Relaxed structures from a DFT study of C on Ga's site at the coherent twin boundary on (111) in GaAs (F-43m); a rotation twin

They can include metastable forms, forms that only their symmetry keeps from distorting, and reference structures, such as a clean host or a free molecule. Many lattices were held, and may come from another functional. Learned potentials proposed many of the starting structures, and made any amorphous part.

A periodic cell with the fault and a point defect at one site (120 As, 1 C and 119 Ga atoms, charge +1), relaxed in r2SCAN:
240
Lattice="12.0318 -6.9465 0 0 13.8931 0 0 0 32.7749" pbc="T T T"
As 6.015 -3.472 2.448
As 10.025 -3.472 2.443
As 0.001 0 2.441
As 4.013 0.001 2.443
As 2.008 3.474 2.443
As 6.019 3.475 2.448
As 10.027 3.471 2.443
As 0.001 6.944 2.448
As 8.02 6.948 2.443
As 2.006 10.418 2.443
As 8.022 0 2.463
As 4.011 6.947 2.463
Ga 8.021 -4.63 3.26
Ga 2.008 -1.158 3.251
Ga 6.011 -1.159 3.272
Ga 10.032 -1.161 3.272
Ga 0.001 2.317 3.251
Ga 4.013 2.317 3.26
Ga 8.023 2.321 3.273
Ga 2.002 5.785 3.272
Ga 6.022 5.787 3.272
Ga 10.026 5.788 3.251
Ga 0.001 9.261 3.26
Ga 4.01 9.268 3.272
As 8.018 -4.629 5.72
As 2.003 -1.156 5.712
As 6.004 -1.159 5.738
As 10.035 -1.168 5.738
As 0.001 2.312 5.712
As 4.016 2.318 5.72
As 8.027 2.327 5.738
As 1.999 5.779 5.738
As 6.03 5.788 5.738
As 10.03 5.791 5.712
As 0.001 9.257 5.72
As 4.006 9.274 5.738
Ga 10.028 -5.789 6.523
Ga 8.016 -2.313 6.544
Ga 2.006 1.158 6.523
Ga 6.022 1.162 6.544
Ga 10.029 1.152 6.544
Ga 4.018 4.634 6.544
Ga 2.006 8.098 6.544
Ga 6.012 8.109 6.544
Ga 0.001 11.578 6.523
Ga 3.989 -2.302 6.578
Ga 0.001 4.605 6.578
Ga 8.045 4.644 6.578
As 10.016 -5.783 9
As 8.007 -2.311 9.018
As 10.03 1.142 9.018
As 2.017 1.164 8.999
As 6.028 1.168 9.018
As 4.026 4.636 9.018
As 2.002 8.089 9.018
As 6.005 8.114 9.018
As 0 11.564 8.999
As 3.962 -2.288 9.076
As 0 4.575 9.076
As 8.07 4.658 9.076
Ga 8.01 -4.625 9.826
Ga 10.025 -1.177 9.84
Ga 6.001 -1.148 9.84
Ga 4.022 2.322 9.826
Ga 8.037 2.323 9.84
Ga 2.007 5.77 9.84
Ga 6.031 5.799 9.84
Ga 0 9.248 9.826
Ga 3.994 9.269 9.839
Ga 1.928 -1.114 9.873
Ga 0 2.226 9.873
Ga 10.103 5.833 9.873
As 7.997 -4.617 12.279
As 10.036 -1.222 12.291
As 5.954 -1.135 12.291
As 4.036 2.33 12.279
As 8.072 2.356 12.292
As 1.995 5.723 12.291
As 6.077 5.812 12.292
As 0 9.233 12.279
As 3.96 9.303 12.291
As 1.729 -0.999 12.395
As 0 1.997 12.395
As 10.302 5.947 12.395
Ga 10.028 -3.563 13.129
Ga 5.986 -3.457 13.107
Ga 3.931 0.043 13.128
Ga 8.02 -0.001 13.107
Ga 2.003 3.383 13.128
Ga 6.045 3.49 13.108
Ga 10.103 3.519 13.129
Ga -0.001 6.912 13.107
Ga 4.01 6.946 13.107
C 12.03 6.946 13.099
Ga 8.099 6.989 13.129
Ga 1.929 10.466 13.128
As 0 0 15.211
As 6.011 -3.471 15.556
As 10.023 -3.463 15.563
As 4.021 -0.003 15.563
As 8.021 -0.001 15.555
As 2.008 3.484 15.563
As 6.019 3.475 15.556
As 10.019 3.464 15.563
As 0 6.942 15.556
As 4.01 6.946 15.555
As 8.01 6.944 15.563
As 2.012 10.411 15.562
Ga 10.038 -5.796 16.278
Ga 1.993 1.151 16.278
Ga -0.001 11.591 16.278
Ga 4.012 -2.317 16.385
Ga 8.009 -2.311 16.381
Ga 10.027 1.145 16.381
Ga 6.025 1.164 16.381
Ga -0.001 4.633 16.385
Ga 4.021 4.636 16.381
Ga 8.018 4.629 16.385
Ga 2.003 8.092 16.381
Ga 6.005 8.111 16.381
As 10.06 -5.809 18.754
As 4.01 -2.316 18.83
As 8.024 -2.316 18.826
As 1.97 1.138 18.754
As 6.013 1.154 18.826
As 10.024 1.161 18.827
As -0.001 4.631 18.831
As 4.006 4.631 18.826
As 8.02 4.63 18.831
As 2.006 8.108 18.826
As 6.017 8.101 18.826
As -0.001 11.617 18.753
Ga 8.043 -4.645 19.607
Ga 12.031 -4.637 19.629
Ga 1.999 -1.155 19.629
Ga 6.016 -1.162 19.649
Ga 10.027 -1.155 19.65
Ga 3.986 2.302 19.607
Ga 8.016 2.315 19.65
Ga 12.031 2.342 19.607
Ga 2.002 5.792 19.65
Ga 6.013 5.785 19.65
Ga 10.03 5.791 19.629
Ga 4.013 9.262 19.649
As 8.034 -4.639 22.068
As 12.031 -4.636 22.082
As 2 -1.156 22.082
As 6.016 -1.159 22.097
As 10.026 -1.157 22.097
As 3.996 2.307 22.068
As 8.019 2.315 22.097
As 2.004 5.79 22.097
As 6.014 5.787 22.097
As 10.029 5.791 22.082
As -0.001 9.277 22.068
As 4.011 9.261 22.097
Ga 6.025 -3.48 22.908
Ga 10.028 -3.477 22.915
Ga 4.005 -0.002 22.914
Ga 8.02 -0.001 22.923
Ga 12.03 0.011 22.909
Ga 2.001 3.47 22.915
Ga 6.004 3.467 22.909
Ga 10.026 3.477 22.915
Ga 4.009 6.946 22.923
Ga 8.024 6.945 22.915
Ga 12.03 6.946 22.919
Ga 2.003 10.423 22.914
As 6.02 -3.476 25.379
As 10.027 -3.474 25.384
As -0.001 0 25.386
As 4.009 0 25.383
As 8.021 0 25.389
As 2.004 3.472 25.384
As 6.01 3.47 25.38
As 10.027 3.474 25.384
As 4.01 6.946 25.389
As 8.022 6.946 25.384
As 0 6.952 25.379
As 2.004 10.421 25.383
Ga 8.023 -4.632 26.21
Ga 2.005 -1.158 26.208
Ga 6.015 -1.16 26.205
Ga 10.029 -1.157 26.205
Ga 0 2.316 26.208
Ga 4.009 2.315 26.21
Ga 8.019 2.317 26.205
Ga 2.003 5.79 26.205
Ga 6.016 5.787 26.205
Ga 10.026 5.789 26.208
Ga 0 9.264 26.21
Ga 4.012 9.264 26.205
As 8.02 -4.631 28.666
As 2.005 -1.158 28.663
As 6.015 -1.158 28.662
As 10.027 -1.158 28.662
As 0 2.315 28.664
As 4.011 2.316 28.666
As 8.021 2.316 28.662
As 2.004 5.788 28.662
As 6.016 5.788 28.662
As 10.026 5.789 28.664
As 0 9.261 28.666
As 4.01 9.263 28.662
Ga 10.026 -5.788 29.482
Ga 4.01 -2.315 29.482
Ga 8.021 -2.314 29.483
Ga 2.006 1.158 29.482
Ga 6.018 1.157 29.483
Ga 10.025 1.157 29.483
Ga 0 4.631 29.482
Ga 4.011 4.633 29.483
Ga 8.021 4.631 29.482
Ga 2.007 8.103 29.483
Ga 6.014 8.104 29.483
Ga 0 11.577 29.482
As 10.026 -5.788 31.941
As 4.011 -2.315 31.941
As 8.02 -2.313 31.944
As 2.006 1.158 31.941
As 6.019 1.158 31.944
As 10.025 1.155 31.944
As 0 4.631 31.941
As 4.012 4.633 31.944
As 8.022 4.631 31.941
As 2.007 8.102 31.944
As 6.013 8.104 31.944
As 0 11.577 31.941
Ga 6.015 -3.472 32.761
Ga 10.026 -3.472 32.758
Ga 0.001 0 32.756
Ga 4.013 0 32.757
Ga 8.022 0 32.772
Ga 2.007 3.474 32.758
Ga 6.018 3.474 32.761
Ga 10.027 3.472 32.758
Ga 0.001 6.945 32.761
Ga 4.011 6.947 32.772
Ga 8.02 6.947 32.758
Ga 2.006 10.419 32.757

A periodic cell with the fault and a point defect at one site (120 As, 1 C and 119 Ga atoms, charge +1), relaxed in r2SCAN:
240
Lattice="12.0318 -6.9465 0 0 13.8931 0 0 0 32.7749" pbc="T T T"
Ga 10.103 -3.519 0.014
Ga 3.932 -0.042 0.015
Ga 1.929 3.427 0.015
Ga 10.029 3.564 0.015
Ga 8.1 6.904 0.014
Ga 2.003 10.51 0.014
As 0 0.001 2.101
As 6.02 -3.475 2.442
As 10.019 -3.464 2.449
As 4.022 0.002 2.449
As 8.021 0.001 2.441
As 2.013 3.482 2.449
As 6.012 3.471 2.443
As 10.023 3.464 2.449
As 4.01 6.947 2.441
As 8.01 6.949 2.449
As 0 6.952 2.443
As 2.009 10.41 2.449
Ga 1.994 -1.15 3.166
Ga 0 2.303 3.166
Ga 10.038 5.796 3.166
Ga 8.019 -4.629 3.269
Ga 6.027 -1.164 3.267
Ga 10.028 -1.145 3.267
Ga 4.013 2.317 3.27
Ga 8.011 2.311 3.267
Ga 2.005 5.802 3.267
Ga 6.006 5.783 3.267
Ga 0.001 9.26 3.27
Ga 4.022 9.257 3.267
As 1.972 -1.138 5.641
As 0.001 2.277 5.641
As 10.061 5.809 5.64
As 8.022 -4.631 5.713
As 6.015 -1.154 5.711
As 10.024 -1.16 5.711
As 4.011 2.316 5.713
As 8.026 2.315 5.711
As 2.008 5.786 5.711
As 6.018 5.793 5.711
As 0.001 9.263 5.713
As 4.007 9.262 5.711
Ga 10.032 -5.791 6.52
Ga 3.989 -2.302 6.497
Ga 8.018 -2.317 6.54
Ga 2.002 1.156 6.521
Ga 6.018 1.162 6.54
Ga 10.031 1.156 6.54
Ga 0.001 4.606 6.497
Ga 4.015 4.63 6.54
Ga 8.045 4.645 6.497
Ga 2.003 8.102 6.54
Ga 6.016 8.109 6.54
Ga 0.001 11.584 6.521
As 10.03 -5.791 8.988
As 3.999 -2.309 8.973
As 8.019 -2.316 9.002
As 2.003 1.156 8.988
As 6.018 1.16 9.002
As 10.029 1.155 9.002
As 0.001 4.617 8.973
As 4.014 4.63 9.002
As 8.034 4.638 8.973
As 2.004 8.102 9.002
As 6.015 8.107 9.002
As 0.001 11.581 8.988
Ga 8.024 -4.633 9.819
Ga 2.003 -1.156 9.818
Ga 6.008 -1.159 9.814
Ga 10.031 -1.165 9.814
Ga 0 2.312 9.818
Ga 4.008 2.313 9.819
Ga 8.025 2.323 9.814
Ga 2.001 5.781 9.814
Ga 6.025 5.788 9.814
Ga 10.03 5.79 9.818
Ga 0 9.265 9.819
Ga 4.007 9.269 9.814
As 8.024 -4.633 12.272
As 2.006 -1.158 12.272
As 6.013 -1.16 12.269
As 10.03 -1.16 12.269
As 0.001 2.315 12.272
As 4.009 2.314 12.273
As 8.022 2.319 12.269
As 2.003 5.786 12.269
As 6.02 5.787 12.269
As 10.028 5.789 12.271
As 0.001 9.264 12.273
As 4.011 9.266 12.269
Ga 6.017 -3.474 13.092
Ga 10.028 -3.474 13.094
Ga 0 0 13.092
Ga 4.01 -0.001 13.094
Ga 8.022 0 13.083
Ga 2.005 3.473 13.094
Ga 6.015 3.472 13.092
Ga 10.027 3.474 13.093
Ga 0 6.947 13.092
Ga 4.011 6.946 13.083
Ga 8.022 6.946 13.094
Ga 2.006 10.42 13.094
As 6.018 -3.474 15.55
As 0 0 15.549
As 8.022 -0.001 15.543
As 6.015 3.472 15.55
As 0.001 6.947 15.55
As 4.011 6.946 15.543
As 10.027 -3.474 15.55
As 4.011 -0.001 15.551
As 2.005 3.473 15.551
As 10.027 3.473 15.55
As 8.022 6.945 15.55
As 2.006 10.42 15.551
Ga 10.027 -5.79 16.369
Ga 4.012 -2.317 16.369
Ga 8.022 -2.315 16.369
Ga 2.005 1.157 16.369
Ga 6.017 1.156 16.369
Ga 10.025 1.157 16.369
Ga 0 4.632 16.369
Ga 4.01 4.632 16.369
Ga 8.02 4.63 16.369
Ga 2.007 8.103 16.369
Ga 6.015 8.102 16.369
Ga 0 11.577 16.369
As 10.027 -5.79 18.828
As 4.012 -2.317 18.828
As 8.023 -2.315 18.829
As 2.005 1.157 18.828
As 6.017 1.155 18.829
As 10.025 1.158 18.829
As 0 4.632 18.828
As 4.009 4.632 18.829
As 8.02 4.63 18.828
As 2.007 8.104 18.829
As 6.015 8.102 18.829
As 0 11.578 18.828
Ga 8.021 -4.632 19.643
Ga 2.007 -1.159 19.645
Ga 6.016 -1.161 19.649
Ga 10.028 -1.157 19.649
Ga 0 2.317 19.645
Ga 4.011 2.315 19.643
Ga 8.019 2.316 19.649
Ga 2.003 5.789 19.649
Ga 6.015 5.786 19.649
Ga 10.025 5.787 19.644
Ga 0 9.261 19.643
Ga 4.012 9.262 19.649
As 8.023 -4.632 22.103
As 2.007 -1.159 22.104
As 6.016 -1.163 22.11
As 10.03 -1.155 22.111
As 0 2.318 22.104
As 4.009 2.314 22.103
As 8.017 2.317 22.111
As 2.002 5.791 22.111
As 6.015 5.784 22.111
As 10.024 5.787 22.104
As 0 9.264 22.103
As 4.015 9.263 22.11
Ga 6.024 -3.479 22.94
Ga 10.025 -3.473 22.927
Ga -0.001 -0.001 22.916
Ga 4.011 0 22.927
Ga 8.021 -0.001 22.926
Ga 2.006 3.473 22.927
Ga 6.007 3.468 22.94
Ga 10.026 3.471 22.927
Ga 4.01 6.946 22.926
Ga 8.02 6.947 22.927
Ga 0 6.956 22.94
Ga 2.005 10.418 22.927
As 6.037 -3.485 25.422
As 10.027 -3.468 25.404
As 0 0 25.391
As 4.015 -0.003 25.404
As 8.021 0 25.4
As 2.005 3.479 25.404
As 5.994 3.461 25.423
As 10.022 3.471 25.404
As 4.011 6.947 25.4
As 8.017 6.944 25.404
As 0 6.971 25.422
As 2.01 10.418 25.404
Ga 2.006 -1.158 26.199
Ga 6.023 -1.164 26.22
Ga 10.029 -1.148 26.22
Ga 0 2.317 26.2
Ga 8.012 2.313 26.22
Ga 2.003 5.798 26.22
Ga 6.01 5.782 26.22
Ga 10.026 5.789 26.2
Ga 4.02 9.26 26.22
Ga 8.049 -4.646 26.254
Ga 3.984 2.3 26.255
Ga 0 9.293 26.254
As 8.068 -4.657 28.736
As 2.016 -1.163 28.661
As 6.027 -1.166 28.678
As 10.028 -1.143 28.678
As 0 2.328 28.661
As 3.964 2.289 28.737
As 8.008 2.31 28.679
As 2.003 5.803 28.678
As 6.004 5.781 28.678
As 10.015 5.783 28.661
As 0 9.317 28.737
As 4.023 9.257 28.678
Ga 10.103 -5.832 29.532
Ga 4.022 -2.321 29.482
Ga 8.036 -2.322 29.498
Ga 1.929 1.114 29.532
Ga 6.002 1.149 29.498
Ga 10.026 1.175 29.498
Ga 0 4.644 29.482
Ga 3.995 4.624 29.498
Ga 8.01 4.625 29.482
Ga 2.006 8.122 29.498
Ga 6.03 8.096 29.498
Ga 0 11.666 29.531
As 4.035 -2.329 31.938
As 7.996 4.617 31.938
As 0 4.66 31.938
As 8.071 -2.355 31.952
As 5.954 1.135 31.952
As 10.037 1.224 31.952
As 3.959 4.59 31.952
As 6.077 8.082 31.952
As 1.995 8.169 31.952
As 10.302 -5.947 32.057
As 1.729 0.998 32.058
As 0 11.897 32.056
Ga 6.045 -3.489 32.768
C 0 0.001 32.764
Ga 8.022 0.001 32.768
Ga 5.987 3.457 32.769
Ga 4.011 6.947 32.768
Ga 0.001 6.981 32.769
